Relaxed surfaces of YBiS3 (Pnma)

Miller indices refer to the conventional cell with roughly a = 10.9 Å, b = 4.0 Å, c = 11.0 Å. A slab's termination, or an adsorbate's site, needn't be the most stable one. Unless it was free, the lattice is the bulk crystal's, which may come from another functional.

A (100) slab (4 Bi, 12 S and 4 Y atoms), relaxed in r2SCAN+rVV10:
20
Lattice="3.9811 0 0 0 10.68 0 0 0 25.6348" pbc="T T F"
S 2.986 3.23 7.521
Bi 0.995 4.807 8.194
S 0.995 0.462 8.77
S 2.986 7.005 9.504
Y 2.986 1.725 9.994
Y 0.995 8.904 10.191
S 0.995 3.827 10.551
S 2.986 10.106 11.491
Bi 2.986 5.815 11.935
S 0.995 7.527 12.612
S 2.986 2.187 13.023
Bi 0.995 0.475 13.7
S 0.995 4.766 14.143
S 2.986 9.167 15.084
Y 2.986 3.564 15.443
Y 0.995 7.065 15.641
S 0.995 1.665 16.131
S 2.986 5.802 16.865
Bi 2.986 10.147 17.441
S 0.995 8.57 18.114

A (100) slab with H added as an adsorbate (8 Bi, 1 H, 24 S and 8 Y atoms), relaxed in r2SCAN+rVV10 with the first 20 atoms held:
41
Lattice="7.9622 0 0 0 10.68 0 0 0 25.6348" pbc="T T F"
S 2.986 3.23 6.271
S 6.967 3.23 6.271
Bi 0.995 4.807 6.944
Bi 4.976 4.807 6.944
S 0.995 0.462 7.52
S 4.976 0.462 7.52
S 2.986 7.005 8.254
S 6.967 7.005 8.254
Y 2.986 1.725 8.744
Y 6.967 1.725 8.744
Y 0.995 8.904 8.941
Y 4.976 8.904 8.941
S 0.995 3.827 9.301
S 4.976 3.827 9.301
S 2.986 10.106 10.241
S 6.967 10.106 10.241
Bi 2.986 5.815 10.685
Bi 6.967 5.815 10.685
S 0.995 7.527 11.362
S 4.976 7.527 11.362
S 2.987 2.17 11.747
S 6.964 2.22 11.743
Bi 0.971 0.504 12.369
Bi 5.001 0.5 12.368
S 1.086 4.797 12.994
S 4.889 4.798 12.991
S 2.988 9.093 13.86
S 6.968 9.124 13.873
Y 2.989 3.336 14.168
Y 6.967 3.568 14.173
Y 0.929 7.138 14.357
Y 5.043 7.137 14.358
S 0.951 1.621 14.859
S 5.02 1.617 14.859
S 6.97 5.795 15.622
S 2.988 5.711 15.684
Bi 2.985 10.06 16.213
Bi 6.968 10.026 16.261
S 1.024 8.478 16.888
S 4.946 8.48 16.89
H 3 5.981 16.999

A (100) slab (8 Bi, 24 S and 8 Y atoms), relaxed in HSE06+D4 with the first 20 atoms held:
40
Lattice="7.9622 0 0 0 10.68 0 0 0 25.6348" pbc="T T F"
S 2.986 3.23 6.271
S 6.967 3.23 6.271
Bi 0.995 4.807 6.944
Bi 4.976 4.807 6.944
S 0.995 0.462 7.52
S 4.976 0.462 7.52
S 2.986 7.005 8.254
S 6.967 7.005 8.254
Y 2.986 1.725 8.744
Y 6.967 1.725 8.744
Y 0.995 8.904 8.941
Y 4.976 8.904 8.941
S 0.995 3.827 9.301
S 4.976 3.827 9.301
S 2.986 10.106 10.241
S 6.967 10.106 10.241
Bi 2.986 5.815 10.685
Bi 6.967 5.815 10.685
S 0.995 7.527 11.362
S 4.976 7.527 11.362
S 2.986 2.184 11.722
S 6.967 2.184 11.722
Bi 0.995 0.487 12.391
Bi 4.976 0.487 12.391
S 0.995 4.758 12.822
S 4.976 4.758 12.822
S 2.986 9.192 13.74
S 6.967 9.192 13.74
Y 2.986 3.57 14.115
Y 6.967 3.57 14.115
Y 0.995 7.081 14.293
Y 4.976 7.081 14.293
S 0.995 1.678 14.795
S 4.976 1.678 14.795
S 2.986 5.825 15.496
S 6.967 5.825 15.496
Bi 2.986 10.159 16.077
Bi 6.967 10.159 16.077
S 0.995 8.595 16.731
S 4.976 8.595 16.731

A (100) slab with H added as an adsorbate (8 Bi, 1 H, 24 S and 8 Y atoms), relaxed in HSE06+D4 with the first 20 atoms held:
41
Lattice="7.9622 0 0 0 10.68 0 0 0 25.6348" pbc="T T F"
S 2.986 3.23 6.271
S 6.967 3.23 6.271
Bi 0.995 4.807 6.944
Bi 4.976 4.807 6.944
S 0.995 0.462 7.52
S 4.976 0.462 7.52
S 2.986 7.005 8.254
S 6.967 7.005 8.254
Y 2.986 1.725 8.744
Y 6.967 1.725 8.744
Y 0.995 8.904 8.941
Y 4.976 8.904 8.941
S 0.995 3.827 9.301
S 4.976 3.827 9.301
S 2.986 10.106 10.241
S 6.967 10.106 10.241
Bi 2.986 5.815 10.685
Bi 6.967 5.815 10.685
S 0.995 7.527 11.362
S 4.976 7.527 11.362
S 2.987 2.166 11.687
S 6.97 2.225 11.683
Bi 0.965 0.546 12.322
Bi 5.012 0.547 12.322
S 1.09 4.808 12.93
S 4.888 4.806 12.928
S 2.988 9.077 13.799
S 6.968 9.114 13.824
Y 2.99 3.324 14.091
Y 6.97 3.564 14.099
Y 5.045 7.148 14.313
Y 0.93 7.15 14.315
S 0.952 1.637 14.77
S 5.026 1.637 14.771
S 6.969 5.787 15.532
S 2.986 5.697 15.591
Bi 2.989 10.012 16.139
Bi 6.968 9.956 16.206
S 1.041 8.463 16.818
S 4.934 8.46 16.817
H 2.995 5.935 16.909
